Relaxed structures from a DFT study of these cases:
- an O vacancy near the interface of amorphous Al2O3 on amorphous InGa3Zn2O8
- an O vacancy with added 2 H near the interface of amorphous Al2O3 on amorphous InGa3Zn2O8

They can include metastable forms and reference structures, such as a clean host or a free molecule. Learned potentials proposed many of the starting structures, and made any amorphous part.

A periodic cell (Al52Ga30H2In10O157Zn20, charge +2), relaxed in HSE06:
271
Lattice="11 0 0 0 11 0 0 0 25.3497" pbc="T T T"
Ga 8.346 3.769 0.052
O 7.778 9.376 0.213
In 2.615 3.809 0.406
H 8.763 6.289 0.353
O 0.079 9.765 0.389
O 5.656 7.039 0.51
Zn 7.223 0.249 0.649
Zn 3.55 0.666 0.657
Ga 5.621 5.143 0.979
O 8.986 5.578 0.968
Ga 3.647 7.251 0.97
Ga 9.442 9.18 1.038
O 3.763 5.353 1.119
O 5.836 3.148 1.157
O 0.184 1.108 1.541
O 9.019 3.034 1.545
Zn 10.949 3 1.467
In 0.289 6.326 1.548
O 3.013 2.246 1.692
O 1.916 7.572 1.693
Zn 1.483 9.466 1.684
O 3.277 10.091 1.657
O 6.148 0.334 2.239
O 8.877 10.602 2.19
O 0.842 4.482 2.338
O 9.89 7.796 2.267
Ga 6.022 2.101 2.633
O 4.236 7.884 2.661
O 6.092 5.524 2.779
Zn 8.358 6.395 2.872
Ga 10.293 0.448 3.046
O 7.349 8.03 3.08
Zn 8.782 3.569 3.346
Ga 3.903 9.862 3.361
Ga 2.873 2.01 3.486
Ga 5.751 7.29 3.462
O 0.348 9.891 3.504
In 7.255 10.048 3.54
Zn 2.653 7.203 3.798
O 7.316 2.407 3.882
O 4.664 2.598 3.856
Zn 4.766 4.643 3.886
O 0.714 6.684 3.878
Ga 10.641 8.188 3.984
O 2.921 0.329 4.093
Ga 1.311 4.792 4.121
O 9.991 1.885 4.226
O 8.722 5.192 4.304
O 3.092 5.381 4.448
O 5.411 9.723 4.408
O 1.846 2.975 4.614
O 2.934 8.831 4.834
Zn 1.625 10.301 5.04
O 8.611 10.691 4.991
Ga 8.271 1.507 5.216
O 5.29 7.201 5.236
Ga 5.42 2.48 5.587
O 5.872 4.271 5.596
O 9.941 8.052 5.629
O 0.52 4.67 5.832
Zn 10.628 2.92 5.917
Ga 4.504 8.778 5.922
O 6.569 1.146 6.056
In 7.75 4.982 6.214
Zn 4.723 5.858 6.432
O 8.699 2.844 6.485
Zn 10.713 6.34 6.537
In 2.359 3.797 6.622
O 0.629 10.27 6.646
In 9.071 9.596 6.744
O 4.012 2.432 6.767
O 4.434 10.385 6.941
O 7.063 9.202 7.262
Ga 6.196 10.801 7.299
O 9.162 5.707 7.434
O 0.897 2.43 7.468
O 1.249 7.064 7.482
O 3.529 5.088 7.703
O 6.262 5.971 7.668
Zn 1.495 0.567 7.762
O 4.16 8.006 7.75
Ga 0.826 8.761 7.78
O 8.925 0.292 8.083
Ga 4.429 1.911 8.476
In 8.025 2.177 8.498
O 10.09 8.882 8.491
Ga 3.816 9.749 8.649
O 6.101 1.125 8.658
Zn 2.81 6.69 8.671
In 6.141 7.814 8.759
O 3.131 0.73 8.894
O 2.001 9.523 8.924
Ga 5.487 4.821 8.994
O 7.138 3.963 9.082
Zn 8.802 5.1 9.214
Ga 0.355 2.711 9.262
O 9.632 3.198 9.524
O 5.416 9.666 9.619
O 4.485 3.309 9.651
O 0.254 0.867 9.752
O 1.605 3.948 9.819
Ga 9.602 10.923 9.796
Ga 9.464 7.912 9.918
O 4.857 6.286 9.964
O 7.747 7.318 9.967
O 10.042 6.235 10.344
Zn 1.925 0.061 10.386
Zn 6.272 0.195 10.54
O 8.198 0.982 10.56
O 2.095 6.924 10.614
Ga 3.074 3.365 10.829
O 9.773 9.463 11.001
In 0.727 5.423 11.143
O 2.962 9.811 11.361
O 2.449 1.784 11.553
In 9.114 2.575 11.657
Zn 7.824 6.302 11.731
Ga 4.435 6.365 11.757
Ga 2.18 8.285 11.886
O 10.955 3.548 11.955
O 3.548 4.677 12.042
O 5.336 1.005 12.052
O 8.2 4.444 12.156
O 6.068 6.892 12.43
Zn 3.694 0.154 12.536
Ga 1.1 1.571 12.849
Ga 9.847 9.077 12.844
O 10.313 1.127 12.857
O 3.482 7.464 12.962
O 8.497 7.816 12.977
O 0.631 8.322 12.999
O 0.616 5.646 13.269
Ga 6.189 1.846 13.403
Ga 6.742 8.231 13.543
O 2.008 0.107 13.552
O 8.031 2.111 13.626
O 5.98 3.651 13.695
Al 0.027 4.061 13.656
Zn 4.111 4.148 13.771
Al 7.81 4.077 13.837
O 6.564 10.019 13.795
O 1.269 2.896 14.09
Al 0.72 7.048 14.27
O 9.71 10.025 14.416
Ga 9.455 0.948 14.583
O 9.549 4.05 14.612
O 7.497 5.592 14.804
Al 3.745 7.498 14.774
O 4.215 5.716 15.031
O 5.527 1.348 15.113
O 5.766 7.615 15.104
O 3.383 9.279 15.118
Al 2.042 10.49 15.172
O 2.109 6.788 15.273
O 10.353 7.281 15.324
Al 6.493 10.835 15.321
O 3.308 3.443 15.513
Al 5.884 5.796 15.628
Al 8.792 6.487 15.707
O 8.09 0.371 15.914
O 10.556 1.924 15.915
Al 1.463 2.54 15.852
Al 2.602 5.145 15.915
Al 9.969 8.996 15.905
O 0.689 9.683 16.031
O 2.298 0.991 16.065
Al 4.824 2.7 16.14
O 8.292 8.206 16.078
O 0.899 4.296 16.192
Al 9.854 3.575 16.4
O 5.842 4.132 16.482
O 5.774 9.807 16.54
Al 6.617 8.208 16.729
Al 4.108 9.346 16.75
O 8.15 2.883 16.949
O 9.032 5.195 16.94
O 4.15 7.659 17.123
O 6.74 6.371 17.178
Al 7.368 4.433 17.334
Al 8.069 1.223 17.465
O 4.399 1.948 17.639
O 2.946 10.221 17.624
O 2.716 5.333 17.676
Al 1.196 9.645 17.75
Al 2.769 1.049 17.907
O 1.631 2.56 17.867
O 10.263 9.103 18.095
O 10.359 3.469 18.25
Al 1.205 4.38 18.16
Al 2.936 7.006 18.193
O 1.474 7.977 18.198
O 6.641 0.628 18.334
O 9.454 0.831 18.499
O 0.138 5.744 18.513
O 6.96 8.534 18.456
O 0.968 0.221 18.594
Al 0.017 1.827 18.569
Al 7.323 6.83 18.915
Al 10.83 7.434 18.896
Al 9.518 5.065 18.952
O 7.577 4.78 19.073
Al 5.23 1.547 19.166
O 9.066 6.87 19.166
Al 6.495 10.063 19.322
Al 9.567 10.248 19.313
O 3.517 0.957 19.657
O 4.861 9.356 19.653
O 3.36 6.932 19.925
O 5.959 6.413 20.016
O 6.074 2.877 20.104
O 1.797 4.446 20.156
O 8.067 10.104 20.205
O 0.549 1.896 20.315
Al 1.093 0.142 20.45
Al 6.207 4.676 20.451
O 2.26 9.773 20.489
O 5.791 0.428 20.627
O 0.475 7.33 20.571
Al 5.051 7.856 20.645
O 9.803 4.708 20.738
O 10.585 10.221 20.725
Al 3.931 10.509 20.669
Al 3.029 5.508 20.892
Al 1.371 3.09 21.249
O 4.417 4.51 21.309
Al 1.987 8.162 21.258
Al 6.64 1.776 21.432
Al 0.197 5.735 21.42
O 6.423 8.498 21.614
Al 7.729 9.544 21.837
O 3.76 8.328 21.882
O 8.344 2.194 21.958
Al 8.856 3.946 22.031
O 7.27 4.782 21.951
O 2.726 2.425 22.224
O 2.042 6.322 22.195
O 1.12 0.261 22.262
O 0.596 4.142 22.394
Al 10.824 10.014 22.524
O 3.983 10.977 22.514
Al 4.214 3.306 22.596
O 9.228 9.053 22.672
O 5.716 2.386 22.808
O 7.196 0 22.867
O 10.315 6.239 22.922
O 0.977 8.622 22.885
Al 2.512 0.83 23.054
O 5.161 6.343 23.141
Al 8.515 1.17 23.442
Al 6.694 5.694 23.363
Al 4.415 7.851 23.409
Al 9.363 7.537 23.536
Al 5.45 10.777 23.501
O 9.321 3.977 23.806
Al 1.578 7.18 23.759
O 10.062 0.419 23.867
Al 0.02 4.63 23.971
O 7.717 7.035 23.984
O 5.467 9.113 24.123
O 4.136 3.419 24.356
O 3.09 7.663 24.555
O 2.011 0.704 24.714
Al 5.771 2.579 24.718
O 7.636 1.907 24.807
O 6.706 4.525 24.754
O 5.248 0.812 24.926
O 0.886 5.975 24.869
Al 6.677 8.149 24.991
O 0.726 3.391 25.056
H 9.869 7.808 25.071
Al 0.324 0.449 25.232

A periodic cell (Al52Ga30H2In10O157Zn20, charge +2), relaxed in HSE06:
271
Lattice="11 0 0 0 11 0 0 0 25.3497" pbc="T T T"
Ga 8.329 3.744 0.094
O 7.855 9.373 0.207
O 0.249 9.864 0.23
In 2.551 3.894 0.322
H 8.644 6.221 0.335
Zn 7.295 0.241 0.62
Zn 3.609 0.727 0.656
O 5.692 7.167 0.709
Ga 3.543 7.361 0.905
Ga 5.562 5.218 0.951
O 3.708 5.479 1.04
O 8.932 5.565 0.987
O 1.58 7.738 0.992
Ga 9.552 9.185 0.966
O 5.78 3.172 1.169
In 0.24 6.239 1.476
Zn 10.981 2.887 1.555
O 9.035 2.981 1.569
O 0.274 0.96 1.673
O 2.917 2.326 1.651
O 3.252 10.129 1.656
Zn 1.381 10.179 1.899
O 8.928 10.57 2.147
O 6.213 0.36 2.208
O 9.898 7.796 2.259
O 0.644 4.429 2.45
Ga 6.041 2.119 2.62
O 3.958 7.843 2.683
O 6 5.518 2.777
Zn 8.334 6.446 2.878
O 7.266 8.029 3.093
Ga 10.185 0.44 3.175
Zn 8.789 3.611 3.341
Ga 5.627 7.305 3.297
Ga 3.824 9.851 3.375
Ga 2.838 2.056 3.458
In 7.253 10.042 3.497
O 0.324 9.919 3.579
O 0.932 6.747 3.686
O 7.302 2.449 3.898
O 4.648 2.556 3.852
Zn 4.786 4.606 3.931
Ga 10.734 8.147 3.926
O 2.8 0.341 4.001
Ga 1.278 4.782 4.128
Zn 2.799 7.143 4.206
O 9.971 1.941 4.259
O 8.703 5.23 4.301
O 5.376 9.741 4.342
O 1.798 2.952 4.628
O 3.085 5.251 4.609
O 2.918 8.916 4.938
O 8.665 10.723 4.907
O 5.107 7.214 5.104
Zn 1.604 10.372 5.119
Ga 8.262 1.542 5.226
Ga 5.431 2.453 5.585
O 5.882 4.251 5.616
O 10.03 8.035 5.576
O 0.519 4.727 5.834
Zn 10.639 2.962 5.948
Ga 4.563 8.846 5.927
O 6.595 1.127 6.062
In 7.764 4.988 6.225
Zn 4.763 5.895 6.414
O 8.705 2.864 6.503
In 2.403 3.845 6.591
Zn 10.726 6.369 6.61
In 9.121 9.593 6.688
O 0.585 10.306 6.691
O 4.014 2.435 6.754
O 4.497 10.437 6.942
O 7.095 9.189 7.182
O 9.175 5.714 7.45
O 1.336 7.082 7.439
Ga 6.265 10.804 7.368
O 0.914 2.49 7.474
O 6.287 6.02 7.623
O 3.607 5.096 7.726
O 4.208 8.044 7.731
Zn 1.447 0.609 7.817
Ga 0.859 8.764 7.784
O 8.883 0.27 8.075
O 10.102 8.816 8.424
Ga 4.428 1.923 8.467
In 8.024 2.209 8.506
Ga 3.84 9.785 8.632
O 6.114 1.167 8.67
Zn 2.869 6.714 8.699
In 6.171 7.827 8.751
O 3.139 0.731 8.885
Ga 5.438 4.84 8.941
O 2.029 9.522 8.927
O 7.109 4.002 9.025
Zn 8.772 5.134 9.235
Ga 0.355 2.754 9.272
O 9.624 3.218 9.525
O 5.479 9.715 9.558
O 0.265 0.877 9.707
O 4.483 3.307 9.654
O 1.623 3.965 9.827
Ga 9.593 10.956 9.79
O 4.852 6.31 9.944
O 7.772 7.289 9.939
Ga 9.483 7.908 9.89
O 10.077 6.244 10.327
Zn 1.953 0.072 10.4
Zn 6.271 0.236 10.563
O 8.2 1.01 10.552
O 2.133 6.93 10.623
Ga 3.081 3.354 10.843
O 9.786 9.474 10.95
In 0.749 5.432 11.15
O 3.001 9.808 11.357
O 2.438 1.77 11.549
In 9.12 2.589 11.672
Zn 7.82 6.309 11.739
Ga 4.424 6.369 11.755
O 10.967 3.546 11.948
Ga 2.211 8.29 11.907
O 3.559 4.672 12.044
O 5.32 1.01 12.071
O 8.201 4.453 12.151
O 6.063 6.915 12.396
Zn 3.697 0.124 12.588
O 10.305 1.121 12.834
Ga 9.851 9.082 12.801
Ga 1.094 1.551 12.852
O 8.482 7.848 12.93
O 3.486 7.453 12.992
O 0.627 8.311 12.97
O 0.634 5.627 13.257
Ga 6.183 1.854 13.42
O 1.973 0.069 13.545
Ga 6.728 8.237 13.535
O 8.029 2.106 13.618
O 5.993 3.661 13.687
Al 0.042 4.046 13.663
Zn 4.124 4.149 13.781
Al 7.822 4.081 13.84
O 6.546 10.025 13.792
O 1.277 2.871 14.087
Al 0.718 7.035 14.246
O 9.715 10.03 14.37
Ga 9.444 0.957 14.578
O 9.553 4.033 14.597
O 7.507 5.589 14.805
Al 3.741 7.481 14.842
O 4.221 5.697 15.041
O 5.523 1.353 15.126
O 5.797 7.6 15.099
O 3.363 9.288 15.093
Al 2.001 10.461 15.18
O 2.088 6.76 15.263
O 10.332 7.269 15.267
Al 6.484 10.836 15.325
O 3.304 3.422 15.509
Al 5.894 5.775 15.642
Al 8.793 6.473 15.731
Al 9.958 8.981 15.825
O 8.089 0.355 15.906
O 10.55 1.903 15.897
Al 1.447 2.505 15.861
Al 2.564 5.109 15.894
O 2.285 0.953 16.058
O 8.31 8.211 16.086
O 0.651 9.644 16.063
Al 4.811 2.694 16.174
O 0.859 4.267 16.171
Al 9.894 3.582 16.407
O 5.861 4.112 16.504
O 5.758 9.796 16.528
Al 6.627 8.207 16.718
Al 4.086 9.355 16.728
O 8.179 2.866 16.938
O 9.064 5.186 16.943
O 4.09 7.64 16.984
O 6.762 6.362 17.182
Al 7.404 4.405 17.359
Al 8.069 1.209 17.464
O 2.698 5.305 17.63
O 2.909 10.174 17.631
O 4.364 1.918 17.655
O 1.604 2.514 17.83
Al 1.147 9.593 17.806
Al 2.732 1.002 17.92
Al 2.946 6.974 18.14
Al 1.252 4.337 18.241
O 10.302 9.09 18.236
O 6.629 0.622 18.322
O 10.369 3.462 18.277
O 1.485 7.934 18.276
O 6.942 8.529 18.445
O 9.441 0.809 18.51
O 0.964 0.193 18.63
Al 0.005 1.804 18.587
O 0.211 5.717 18.687
Al 7.356 6.834 18.911
Al 9.562 5.047 19.032
Al 10.839 7.43 19.025
O 7.618 4.728 19.096
O 9.081 6.841 19.145
Al 5.197 1.524 19.183
Al 6.472 10.061 19.323
Al 9.544 10.245 19.374
O 4.834 9.338 19.626
O 3.484 0.892 19.668
O 3.6 6.792 19.75
O 2.003 4.228 20.025
O 6.026 2.88 20.116
O 6.08 6.42 20.07
O 8.028 10.041 20.225
O 0.543 1.889 20.312
Al 1.062 0.141 20.498
Al 6.23 4.678 20.472
O 5.789 0.421 20.61
Al 5.009 7.804 20.575
O 2.173 9.726 20.621
Al 3.864 10.423 20.666
O 9.832 4.76 20.827
Al 3.056 5.471 20.754
O 0.257 7.489 20.762
O 10.501 10.342 20.819
Al 1.437 3.051 21.215
Al 6.618 1.77 21.424
O 4.48 4.59 21.371
Al 1.84 8.121 21.531
Al 0.213 5.816 21.623
O 6.323 8.502 21.658
O 3.712 8.231 21.833
O 8.312 2.229 21.913
O 1.984 6.269 21.891
Al 7.675 9.515 21.867
Al 8.841 3.972 22.048
O 7.259 4.811 22.007
O 2.797 2.4 22.212
O 1.096 0.354 22.311
O 0.651 4.051 22.401
O 4.006 10.906 22.499
Al 4.231 3.348 22.595
Al 10.717 10.153 22.593
O 9.181 9.039 22.716
O 7.197 0.049 22.841
O 5.712 2.392 22.825
Al 2.572 0.809 23.026
O 10.299 6.121 23.123
O 0.897 8.797 23.113
Al 8.488 1.255 23.417
Al 6.696 5.733 23.41
O 5.165 6.429 23.446
Al 4.444 7.976 23.371
Al 5.478 10.817 23.492
Al 9.418 7.515 23.555
O 9.291 3.807 23.82
O 10.005 0.453 23.85
Al 0.037 4.212 24.009
O 7.77 7.024 24.075
O 5.576 9.171 24.116
O 4.113 3.443 24.362
O 3.184 8.192 24.597
O 2.131 0.543 24.694
Al 5.752 2.601 24.732
O 7.606 1.918 24.828
O 6.702 4.548 24.797
Al 1.465 8.652 24.788
O 5.242 0.84 24.922
O 0.499 2.667 24.966
Al 6.698 8.162 25.022
Al 0.386 0.826 25.106
H 10.003 7.848 25.1
O 0.964 5.171 25.158

A periodic cell (Al52Ga30H2In10O157Zn20, charge +1, net moment 1 μB), relaxed in HSE06:
271
Lattice="11 0 0 0 11 0 0 0 25.3497" pbc="T T T"
Ga 8.459 4.103 0.197
O 0.183 9.774 0.22
O 7.749 9.413 0.253
In 2.563 3.873 0.417
Zn 7.197 0.284 0.612
Zn 3.556 0.655 0.671
O 5.597 7.181 0.681
Ga 5.543 5.213 0.97
Ga 3.543 7.347 0.96
Ga 9.447 9.213 1.012
O 3.692 5.463 1.123
O 9.095 5.647 1.067
O 1.576 7.745 1.126
O 5.743 3.181 1.188
In 0.166 6.169 1.422
O 9.008 2.989 1.546
Zn 10.944 2.825 1.589
O 0.279 0.905 1.677
O 2.936 2.258 1.677
O 3.237 10.083 1.718
Zn 1.37 9.75 1.871
O 6.171 0.357 2.249
O 8.911 10.586 2.199
O 9.912 7.861 2.266
O 0.801 4.365 2.371
Ga 6.032 2.126 2.626
Zn 8.348 6.444 2.729
O 3.968 7.811 2.748
O 6.005 5.527 2.786
O 7.271 8.021 3.085
Ga 10.254 0.394 3.164
Zn 8.728 3.669 3.287
Ga 5.646 7.301 3.37
Ga 3.837 9.844 3.425
Ga 2.845 2.008 3.478
In 7.251 10.035 3.507
O 0.361 9.861 3.598
O 0.89 6.688 3.712
O 7.31 2.455 3.897
O 4.648 2.571 3.867
Zn 4.778 4.61 3.924
Ga 10.7 8.1 3.947
O 2.882 0.331 4.12
Ga 1.282 4.75 4.1
Zn 2.756 7.118 4.21
O 9.999 1.879 4.266
O 8.693 5.267 4.274
O 5.392 9.691 4.381
O 1.795 2.922 4.633
O 3.082 5.232 4.634
O 2.918 8.871 4.984
O 8.636 10.694 4.954
Zn 1.611 10.34 5.127
Ga 8.284 1.532 5.205
O 5.154 7.188 5.172
Ga 5.443 2.46 5.584
O 5.898 4.256 5.62
O 10.041 8.021 5.619
O 0.514 4.7 5.815
Zn 10.669 2.914 5.912
Ga 4.56 8.808 5.963
O 6.603 1.133 6.056
In 7.793 4.994 6.183
Zn 4.785 5.849 6.448
O 8.721 2.855 6.493
In 2.41 3.843 6.573
Zn 10.737 6.338 6.606
In 9.127 9.588 6.711
O 0.584 10.294 6.702
O 4.031 2.441 6.764
O 4.505 10.413 6.966
O 7.104 9.187 7.23
Ga 6.272 10.807 7.343
O 0.932 2.473 7.474
O 9.174 5.705 7.454
O 1.321 7.066 7.474
O 3.591 5.085 7.741
O 6.303 5.993 7.669
Zn 1.473 0.593 7.811
O 4.208 8.03 7.776
Ga 0.855 8.754 7.796
O 8.904 0.274 8.091
Ga 4.442 1.92 8.471
In 8.043 2.206 8.496
O 10.108 8.834 8.467
O 6.126 1.155 8.667
Zn 2.866 6.695 8.71
Ga 3.851 9.777 8.661
In 6.175 7.823 8.773
O 3.153 0.731 8.898
O 2.032 9.529 8.924
Ga 5.474 4.829 8.986
O 7.132 3.978 9.1
Zn 8.781 5.125 9.237
Ga 0.369 2.744 9.261
O 9.643 3.211 9.532
O 5.471 9.697 9.611
O 0.271 0.876 9.726
O 4.495 3.301 9.667
O 1.62 3.963 9.842
Ga 9.604 10.948 9.805
Ga 9.489 7.915 9.926
O 4.861 6.296 9.973
O 7.774 7.308 9.971
O 10.069 6.239 10.346
Zn 1.95 0.066 10.4
Zn 6.288 0.231 10.561
O 8.21 1.005 10.566
O 2.117 6.928 10.637
Ga 3.086 3.358 10.845
O 9.792 9.477 10.991
In 0.741 5.426 11.169
O 2.993 9.803 11.361
O 2.446 1.772 11.549
In 9.127 2.59 11.675
Zn 7.833 6.311 11.752
Ga 4.437 6.369 11.777
Ga 2.206 8.286 11.919
O 10.969 3.547 11.979
O 5.331 1.013 12.069
O 3.559 4.673 12.053
O 8.209 4.455 12.161
O 6.076 6.909 12.42
Zn 3.702 0.136 12.568
O 10.308 1.107 12.844
Ga 1.093 1.556 12.845
Ga 9.857 9.095 12.85
O 3.495 7.461 12.997
O 8.498 7.845 12.962
O 0.633 8.321 12.998
O 0.624 5.643 13.281
Ga 6.192 1.855 13.42
O 1.987 0.079 13.537
O 8.035 2.108 13.623
Ga 6.742 8.237 13.553
O 5.997 3.663 13.688
Al 0.055 4.054 13.695
Zn 4.126 4.145 13.786
Al 7.825 4.083 13.846
O 6.559 10.028 13.796
O 1.292 2.867 14.083
Al 0.713 7.05 14.277
O 9.721 10.027 14.43
Ga 9.453 0.949 14.592
O 9.551 4.033 14.606
O 7.51 5.597 14.807
Al 3.75 7.492 14.845
O 4.222 5.704 15.038
O 5.523 1.355 15.124
O 5.792 7.606 15.106
O 3.39 9.301 15.096
Al 2.03 10.476 15.169
O 2.099 6.777 15.27
O 10.344 7.282 15.322
Al 6.488 10.839 15.328
O 3.311 3.431 15.511
Al 5.894 5.782 15.639
Al 8.791 6.488 15.739
O 8.082 0.374 15.912
O 10.559 1.91 15.901
Al 1.462 2.517 15.856
Al 2.567 5.121 15.892
Al 9.974 8.993 15.928
O 0.696 9.653 16.044
O 2.309 0.968 16.051
O 0.866 4.281 16.132
O 8.298 8.213 16.094
Al 4.816 2.699 16.172
Al 9.885 3.585 16.405
O 5.86 4.119 16.493
O 5.77 9.799 16.533
Al 6.625 8.206 16.735
Al 4.1 9.362 16.738
O 8.169 2.879 16.946
O 9.053 5.191 16.944
O 4.09 7.649 16.997
O 6.746 6.364 17.185
Al 7.391 4.42 17.362
Al 8.053 1.223 17.47
O 2.695 5.312 17.63
O 2.933 10.201 17.632
O 4.379 1.944 17.663
O 1.615 2.533 17.814
Al 1.185 9.618 17.778
Al 2.751 1.028 17.917
Al 2.938 6.982 18.146
O 10.268 9.109 18.117
O 10.38 3.471 18.247
Al 1.25 4.346 18.245
O 1.477 7.957 18.248
O 6.619 0.629 18.322
O 9.445 0.825 18.484
O 6.922 8.522 18.462
O 0.962 0.202 18.6
Al 0.008 1.813 18.558
O 0.2 5.733 18.629
Al 7.338 6.825 18.93
Al 9.553 5.057 18.999
Al 10.831 7.437 18.974
O 7.601 4.761 19.093
O 9.075 6.861 19.117
Al 5.211 1.548 19.202
Al 6.456 10.064 19.337
Al 9.548 10.256 19.329
O 4.803 9.357 19.61
O 3.48 0.928 19.666
O 3.567 6.803 19.764
O 1.97 4.247 20.034
O 6.05 2.889 20.137
O 6.055 6.424 20.09
O 8.037 10.089 20.189
O 0.547 1.899 20.276
Al 1.061 0.155 20.474
Al 6.223 4.683 20.509
O 5.786 0.438 20.613
Al 4.992 7.827 20.582
O 2.176 9.748 20.593
O 0.265 7.507 20.695
Al 3.859 10.457 20.658
O 9.834 4.733 20.759
Al 3.029 5.482 20.779
O 10.513 10.327 20.77
Al 1.408 3.055 21.22
O 4.449 4.575 21.371
Al 6.634 1.781 21.47
Al 1.819 8.146 21.506
Al 0.153 5.839 21.582
O 6.325 8.572 21.584
O 3.688 8.234 21.839
Al 7.657 9.593 21.835
O 1.925 6.272 21.901
O 8.322 2.29 21.973
O 7.259 4.838 22.037
Al 8.89 4.068 22.109
O 1.069 0.396 22.276
O 2.758 2.432 22.259
O 0.566 4.03 22.394
O 3.979 10.935 22.476
Al 4.21 3.366 22.642
Al 10.707 10.181 22.57
O 9.149 9.101 22.686
O 7.163 0.092 22.82
O 5.692 2.414 22.842
O 10.027 6.156 22.9
Al 2.539 0.809 23.035
O 0.905 8.839 23.047
Al 6.636 5.747 23.427
O 5.073 6.373 23.394
Al 9.229 7.531 23.444
Al 4.348 7.92 23.401
Al 8.485 1.304 23.476
Al 5.439 10.814 23.483
O 9.999 0.445 23.86
O 9.332 3.809 23.895
O 7.617 7.126 23.991
Al 0.107 3.991 24.054
O 5.479 9.155 24.092
O 4.125 3.463 24.409
O 3.08 8.067 24.614
O 2.114 0.451 24.686
H 10.856 7.344 24.741
Al 1.342 8.474 24.749
O 7.548 1.881 24.849
Al 5.776 2.581 24.762
O 5.189 0.82 24.926
O 6.738 4.625 24.859
O 0.546 2.552 25.006
Al 6.623 8.194 25.037
O 0.983 5.105 25.091
H 9.885 7.856 25.051
Al 0.387 0.717 25.162
